Relaxed crystal structures

Cs4Sn3I2Br10 (C2/m), relaxed in r2SCAN+rVV10:
{"group": "C2/m", "cell": {"a": 13.773, "b": 7.92, "c": 14.193, "beta": 110.14}, "sites": [["Cs", "4i", 0.1256, 0, 0.3848], ["Cs", "4i", 0.3832, 0, 0.1604], ["Sn", "2a", 0, 0, 0], ["Sn", "4i", 0.2489, 0, 0.7225], ["I", "4i", 0.8503, 0, 0.0997], ["Br", "8j", 0.1076, 0.2387, 0.1283], ["Br", "4i", 0.6284, 0, 0.3873], ["Br", "8j", 0.8741, 0.2462, 0.3809]]}

Cs2NaSnBr6 (P4/m), no spin, relaxed in r2SCAN+rVV10:
{"group": "P4/m", "cell": {"a": 7.935, "c": 11.327}, "sites": [["Cs", "4i", 0, 0.5, 0.2769], ["Sn", "1a", 0, 0, 0], ["Sn", "1d", 0.5, 0.5, 0.5], ["Na", "1c", 0.5, 0.5, 0], ["Na", "1b", 0, 0, 0.5], ["Br", "2g", 0, 0, 0.2314], ["Br", "2h", 0.5, 0.5, 0.2413], ["Br", "4j", 0.2822, 0.1767, 0], ["Br", "4k", 0.7574, 0.7548, 0.5]]}

Cs4Sn3I2Br10 (Cm), no spin, relaxed in r2SCAN+rVV10:
{"group": "Cm", "cell": {"a": 13.757, "b": 7.969, "c": 13.928, "beta": 109.03}, "sites": [["Cs", "2a", 0.127, 0, 0.38], ["Cs", "2a", 0.8694, 0, 0.6204], ["Cs", "2a", 0.3679, 0, 0.112], ["Cs", "2a", 0.614, 0, 0.8448], ["Sn", "2a", -0.0067, 0, -0.0073], ["Sn", "2a", 0.7447, 0, 0.2542], ["Sn", "2a", 0.2374, 0, 0.7189], ["Br", "2a", 0.8503, 0, 0.118], ["Br", "2a", 0.1227, 0, 0.8826], ["Br", "4b", 0.1203, 0.2622, 0.1357], ["Br", "4b", 0.8775, 0.2434, 0.875], ["Br", "2a", 0.6295, 0, 0.3716], ["Br", "2a", 0.3697, 0, 0.6127], ["Br", "4b", 0.1194, 0.2505, 0.611], ["I", "4b", 0.8754, 0.2551, 0.367]]}

Cs4Sn3I2Br10 (C2/m), relaxed in r2SCAN:
{"group": "C2/m", "cell": {"a": 14.011, "b": 8.076, "c": 14.466, "beta": 109.85}, "sites": [["Cs", "4i", 0.1278, 0, 0.3889], ["Cs", "4i", 0.3845, 0, 0.1633], ["Sn", "2a", 0, 0, 0], ["Sn", "4i", 0.2495, 0, 0.7247], ["I", "4i", 0.8486, 0, 0.0933], ["Br", "8j", 0.1031, 0.2335, 0.1262], ["Br", "4i", 0.6305, 0, 0.3851], ["Br", "8j", 0.8716, 0.2414, 0.3776]]}

Cs4Sn3I2Br10 (Cm), relaxed in r2SCAN+rVV10:
{"group": "Cm", "cell": {"a": 13.73, "b": 8.039, "c": 13.882, "beta": 108.47}, "sites": [["Cs", "2a", 0.124, 0, 0.372], ["Cs", "2a", 0.8656, 0, 0.6125], ["Cs", "2a", 0.3797, 0, 0.1303], ["Cs", "2a", 0.6279, 0, 0.8694], ["Sn", "2a", 1.0044, 0, 0.9935], ["Sn", "2a", 0.7519, 0, 0.2569], ["Sn", "2a", 0.2475, 0, 0.7206], ["Br", "2a", 0.8659, 0, 0.1294], ["Br", "2a", 0.1444, 0, 0.8961], ["Br", "4b", 0.1308, 0.2645, 0.1367], ["Br", "4b", 0.8913, 0.2418, 0.8757], ["Br", "2a", 0.6301, 0, 0.3684], ["Br", "2a", 0.3601, 0, 0.5948], ["I", "4b", 0.1103, 0.2594, 0.6132], ["Br", "4b", 0.8681, 0.236, 0.3635]]}

Cs4Sn3I2Br10 (P4/m), relaxed in r2SCAN+rVV10:
{"group": "P4/m", "cell": {"a": 7.922, "c": 11.394}, "sites": [["Cs", "4i", 0, 0.5, 0.2688], ["Sn", "1a", 0, 0, 0], ["Sn", "1b", 0, 0, 0.5], ["Sn", "1c", 0.5, 0.5, 0], ["I", "2h", 0.5, 0.5, 0.2705], ["Br", "2g", 0, 0, 0.2589], ["Br", "4j", 0.1856, 0.3095, 0], ["Br", "4k", 0.2334, 0.7646, 0.5]]}
